Relaxed surfaces of SnV6O12 (R-3)

Miller indices refer to the conventional cell with roughly a = 9.1 Å, c = 8.4 Å. A slab's termination, or an adsorbate's site, needn't be the most stable one. Unless it was free, the lattice is the bulk crystal's, which may come from another functional.

A (0001) slab (48 O, 4 Sn and 24 V atoms, net moment 40 μB), relaxed in r2SCAN with the first 32 atoms held:
76
Lattice="8.9469 0 0 4.4735 7.7483 0 0 0 24.773" pbc="T T F"
O 3.402 1.185 10.581
O 6.219 2.353 10.581
O 3.799 4.21 10.581
V 5.268 0.653 10.826
V 2.405 2.859 10.826
V 5.747 4.236 10.826
Sn 8.947 5.166 11.017
V 8.152 1.93 11.208
V 12.147 6.095 11.208
V 6.542 7.472 11.208
O 7.201 0.229 11.453
O 1.072 1.397 11.453
O 5.148 6.122 11.453
O 7.924 3.718 12.015
O 10.712 5.004 12.015
O 8.205 6.775 12.015
O 5.216 0.974 12.758
O 2.709 2.745 12.758
O 5.496 4.03 12.758
O 8.273 1.627 13.32
O 12.349 6.351 13.32
O 6.219 7.519 13.32
V 6.878 0.277 13.565
V 1.274 1.653 13.565
V 5.268 5.818 13.565
Sn 4.473 2.583 13.756
V 7.673 3.512 13.947
V 11.016 4.889 13.947
V 8.152 7.095 13.947
O 9.621 3.539 14.192
O 7.201 5.395 14.192
O 10.019 6.563 14.192
O 9.669 1.742 7.105
O 5.621 6.252 7.105
O 11.551 7.503 7.105
O 7.819 3.897 7.861
O 10.609 4.823 7.861
O 8.412 6.776 7.861
Sn 0 0 8.011
V 9.615 3.178 8.128
V 6.892 5.581 8.128
V 10.334 6.738 8.128
V 3.319 0.84 8.62
V 6.56 2.455 8.62
V 3.541 4.453 8.62
O 5.279 0.996 8.662
O 2.697 2.679 8.662
O 5.445 4.073 8.662
O 8.211 1.587 9.177
O 12.414 6.318 9.177
O 6.215 7.592 9.177
O 9.642 3.523 10.019
O 7.177 5.385 10.019
O 10.022 6.589 10.019
O 3.398 1.16 14.754
O 6.244 2.363 14.754
O 3.779 4.226 14.754
O 7.205 0.156 15.596
O 1.006 1.43 15.596
O 5.209 6.162 15.596
O 7.976 3.675 16.111
O 10.723 5.07 16.111
O 8.142 6.752 16.111
V 9.879 3.295 16.153
V 6.861 5.294 16.153
V 10.101 6.908 16.153
V 3.086 1.011 16.645
V 6.529 2.167 16.645
V 3.806 4.57 16.645
Sn 0 0 16.762
O 5.008 0.972 16.912
O 2.811 2.925 16.912
O 5.601 3.851 16.912
O 1.87 0.246 17.668
O 7.799 1.496 17.668
O 3.751 6.006 17.668

A (10-11) slab (24 O, 2 Sn and 12 V atoms, net moment 18 μB), relaxed in r2SCAN with the first 14 atoms held:
38
Lattice="5.8468 0 0 -0.9985 5.761 0 0 0 25.6368" pbc="T T F"
O 1.049 2.911 10.843
O 2.126 5.238 10.941
V 2.127 1.293 11.063
O 5.522 0.767 11.431
V 4.936 2.652 11.477
O 3.158 2.705 12.292
V 1.77 4.082 12.479
O -0.187 3.984 12.719
O 1.889 0.657 12.917
Sn 0 0 13.286
O 2.959 5.104 13.655
O 5.035 1.777 13.853
V 3.078 1.679 14.094
O 1.69 3.055 14.281
Sn 1.139 1.34 7.28
O 3.171 2.3 7.307
O 0.242 3.193 8.104
O 5.102 0.863 8.441
V 4.229 2.662 8.525
O 2.761 4.245 8.834
O 1.655 0.311 9.197
V 1.014 4.315 9.432
V 3.675 5.602 9.811
O 3.704 1.765 10.094
O 4.838 4.092 10.1
V -0.089 3.119 14.925
O -0.784 4.937 15.142
V 2.914 4.546 15.628
O 2.786 0.498 15.659
O 3.81 2.803 15.845
O 0.259 1.738 16.232
V 1.133 0.008 16.646
O 1.134 4.121 16.889
V 3.925 1.385 17.134
O 3.715 5.534 17.177
V 0.764 2.537 17.795
O 2.144 1.376 18.004
O 5.067 2.35 18.48

A (11-20) slab (36 O, 3 Sn and 18 V atoms, net moment 28 μB), relaxed in r2SCAN with the first 19 atoms held:
57
Lattice="5.8468 0 0 -1.997 7.2599 0 0 0 27.3062" pbc="T T F"
O 2.959 3.502 11.822
O -0.948 7.197 11.753
V 1.77 1.945 11.874
O -0.187 2.07 12.102
O 1.723 5.78 12.151
V 4.936 0.266 12.353
O 3.158 0.932 12.825
O -0.674 4.587 12.844
V 0.13 6.348 13.148
V 2.721 4.541 13.484
O 1.69 2.698 13.807
O 3.525 6.303 13.788
V -0.088 3.364 14.279
O 5.035 1.56 14.53
O 1.128 5.109 14.481
O 1.889 0.128 14.81
V 3.078 1.685 14.758
O 3.8 3.693 14.878
Sn 0 0 15.553
O 3.488 0.02 7.496
O -1.055 5.731 7.503
O 2.66 2.483 7.681
O 0.081 3.63 7.675
V 0.67 5.674 7.783
V 3.981 4.09 8.157
O 2.267 4.858 8.304
O 0.272 1.054 8.411
V 1.163 2.541 8.542
V 3.747 0.965 8.978
O 4.331 2.647 9.424
O 0.541 6.1 9.59
V -1.137 7.044 9.797
O 2.159 1.349 9.97
O 4.065 5.112 9.963
O 4.765 0.022 10.331
O 0.95 3.53 10.258
V 2.089 5.207 10.331
Sn -0.947 3.622 11.097
O 0.09 3.626 16.261
V 0.775 5.664 16.305
O 1.969 7.226 16.333
O 2.788 2.208 16.694
O -1.222 5.752 16.737
V 4.017 3.835 16.817
O 0.479 1.024 17.208
O 2.251 4.63 17.264
V 1.164 2.739 17.685
V 3.514 0.977 18.12
O 4.602 2.654 18.338
O 0.656 6.326 18.251
V -1.138 6.91 18.507
V 2.188 5.356 18.962
O 2.059 1.308 19.07
O 2.789 7.187 19.077
O 1.095 3.942 19.422
O 4.065 5.168 19.378
Sn -0.845 3.497 20.221

A (01-12) slab (36 O, 3 Sn and 18 V atoms, net moment 30 μB), relaxed in r2SCAN with the first 21 atoms held:
57
Lattice="5.8468 0 0 0 8.9469 0 0 0 25.1896" pbc="T T F"
V 4.076 5.268 10.65
V 2.769 8.152 10.91
O 0.811 7.924 11.035
O 3.72 3.402 11.115
O 5.522 1.765 11.638
V 2.127 2.405 11.683
O 2.689 6.219 11.662
V 0.911 5.747 12.328
O 1.049 3.799 12.532
O 3.958 8.205 12.467
Sn 0 0 12.595
O 1.889 0.742 12.722
O 4.798 5.148 12.658
V 4.936 3.2 12.861
O 3.158 2.728 13.527
V 3.72 6.542 13.506
O 0.325 7.182 13.552
O 2.126 5.545 14.074
O 5.035 1.022 14.154
V 3.078 0.795 14.28
V 1.77 3.679 14.54
O 3.611 5.955 6.938
O 1.536 3.935 7.044
V 3.264 4.063 7.461
O 2.964 1.973 7.759
O 0.826 6.449 8.054
V 2.787 6.684 8.238
O 4.8 3.588 8.611
Sn 0.725 4.504 8.777
O 5.82 0.681 8.879
V 1.924 1.281 8.857
O 2.082 8.333 8.877
O 2.739 5.032 9.16
V 0.134 7.764 9.252
O 4.098 7.159 9.676
O 1.149 2.748 9.844
V 4.846 2.075 9.862
O 3.125 1.099 10.356
O 0.129 5.469 10.464
O 5.718 3.478 14.725
O 2.722 7.848 14.833
O 4.698 6.199 15.345
V 1.001 6.872 15.328
O 1.749 1.788 15.514
V 5.713 1.183 15.938
O 3.108 3.915 16.03
O 3.765 0.614 16.313
V 3.922 7.665 16.333
O 0.026 8.265 16.31
Sn 5.122 4.443 16.413
O 1.046 5.359 16.578
V 3.06 2.263 16.952
O 5.021 2.498 17.136
O 2.882 6.974 17.431
V 2.583 4.884 17.728
O 4.311 5.011 18.145
O 2.236 2.992 18.252
